Relaxed structures: La2RhAl4Ge2

In La2RhAl4Ge2, every Al atom was replaced by Ga, Cd or In. Each began in the structure of La2RhAl4Ge2, and the atoms and the lattice relaxed within its symmetry.

La2RhAl4Ge2 (I4/mmm), relaxed in PBEsol:
{"group": "I4/mmm", "cell": {"a": 4.27, "c": 20.126}, "sites": [["Al", "8g", 0, 0.5, 0.066], ["Ge", "4e", 0, 0, 0.3428], ["La", "4e", 0, 0, 0.1834], ["Rh", "2a", 0, 0, 0]]}

La2RhAl4Ge2 (I4/mmm), relaxed in r2SCAN+D3(BJ)+SOC:
{"group": "I4/mmm", "cell": {"a": 4.282, "c": 20.177}, "sites": [["Al", "8g", 0, 0.5, 0.0653], ["Ge", "4e", 0, 0, 0.3443], ["La", "4e", 0, 0, 0.183], ["Rh", "2a", 0, 0, 0]]}

La2RhGa4Ge2 (I4/mmm), relaxed in PBEsol:
{"group": "I4/mmm", "cell": {"a": 4.324, "c": 19.827}, "sites": [["Ga", "8g", 0, 0.5, 0.0664], ["Ge", "4e", 0, 0, 0.3391], ["La", "4e", 0, 0, 0.1786], ["Rh", "2a", 0, 0, 0]]}

La2RhCd4Ge2 (I4/mmm), relaxed in PBEsol:
{"group": "I4/mmm", "cell": {"a": 4.378, "c": 21.824}, "sites": [["Cd", "8g", 0, 0.5, 0.0716], ["Ge", "4e", 0, 0, 0.3321], ["La", "4e", 0, 0, 0.1881], ["Rh", "2a", 0, 0, 0]]}

La2RhIn4Ge2 (I4/mmm), relaxed in PBEsol:
{"group": "I4/mmm", "cell": {"a": 4.477, "c": 21.206}, "sites": [["Ge", "4e", 0, 0, 0.3302], ["In", "8g", 0, 0.5, 0.071], ["La", "4e", 0, 0, 0.1852], ["Rh", "2a", 0, 0, 0]]}

La2RhIn4Ge2 (I4/mmm), relaxed in r2SCAN+D3(BJ)+SOC:
{"group": "I4/mmm", "cell": {"a": 4.498, "c": 21.296}, "sites": [["Ge", "4e", 0, 0, 0.3306], ["In", "8g", 0, 0.5, 0.0704], ["La", "4e", 0, 0, 0.1852], ["Rh", "2a", 0, 0, 0]]}

La2RhIn4Ge2 (I4/mmm), held on the lattice of La2RhAl4Ge2, relaxed in r2SCAN:
{"group": "I4/mmm", "cell": {"a": 4.305, "c": 20.293}, "sites": [["Ge", "4e", 0, 0, 0.3316], ["In", "8g", 0, 0.5, 0.0727], ["La", "4e", 0, 0, 0.1881], ["Rh", "2a", 0, 0, 0]]}

La2RhIn4Ge2 (I4/mmm), held on the lattice of La2RhAl4Ge2, relaxed in PBEsol:
{"group": "I4/mmm", "cell": {"a": 4.27, "c": 20.126}, "sites": [["Ge", "4e", 0, 0, 0.3312], ["In", "8g", 0, 0.5, 0.0734], ["La", "4e", 0, 0, 0.1884], ["Rh", "2a", 0, 0, 0]]}
